Crystal record: CoIn5 (I4/mcm)

The starting structure is a guess, made by putting other elements into a structure that a learned potential had relaxed, and scaling its cell.

Method
The geometry is from PBEsol (our DFT code, 420 eV cutoff) under symmetry constraints. Single-point runs followed with the hybrid HSE06 (our DFT code). Values from the machine-learned potential SevenNet-0 follow a separate relaxation.

Computing times, on virtual CPUs of a shared AMD EPYC server
Method | k-points | One run
PBEsol (our DFT code) | 6×6×6 | 53 s on 1 CPU
MS-B86bl (VASP) | 6×6×6 | not given
r2SCAN (VASP) | 6×6×6 | not given
HSE06 (our DFT code) | 6×6×6 | 42 s on 12 CPUs
SevenNet-0 | n/a | under 1 s on 1 CPU
PBEsol+DMFT (w2dynamics) | 6×6×6 | not given
One run is the wall time to compute the 12-atom cell from scratch, at fixed geometry with those k-points, plus any analysis of its bands, orbitals and charges, which differs between methods. DMFT's k-points and times are for primitive cells, which can have fewer atoms, and one run covers its bands and all the iterations of its loop.

PBEsol: This metal's shear constants change too much with the k-mesh or smearing to give. The properties listed below are for a state with no moment on Co. HSE06 tends to make a metal's bands too wide and its moments too large, so a GGA is often nearer to measurement. The density of states is a broadened average over interpolated bands, and can be 20% or more from the value at the Fermi level itself.

Structure
data_CoIn5
_symmetry_space_group_name_H-M 'I4/mcm'
_symmetry_Int_Tables_number 140
_cell_length_a 6.973
_cell_length_b 6.973
_cell_length_c 10.532
_cell_angle_alpha 90
_cell_angle_beta 90
_cell_angle_gamma 90
loop_
_atom_site_label
_atom_site_fract_x
_atom_site_fract_y
_atom_site_fract_z
Co1 0 0 0.25
In1 0 0 0
In2 0.3445 0.1555 0.1443

Properties
Method | Formation energy (eV/atom) | Volume per atom (Å³) | Bulk modulus (GPa) | Density of states within 0.4 eV of E_F (states/eV per atom)
PBEsol | 0.034 | 21.33 | 69 | 0.52
HSE06 | n/a | n/a | n/a | 0.35
SevenNet-0 | 0.030 | 22.45 | 64 | n/a

It has no band gap in PBEsol, and the states at the Fermi level are mainly In p and Co d. It has none in HSE06 either. Dynamical mean-field theory (PBEsol+DMFT in w2dynamics; U = 7.3 eV and J = 0.88 eV on Co d) describes the paramagnet at 600 K. Such results depend on U and J. The paramagnet is a Fermi liquid. It has a mass enhancement of 1.2 and no large unscreened d moment.

Stability
At 0 K, PBEsol finds no imaginary vibration at the zone centre. In PBEsol it is unstable against its elements.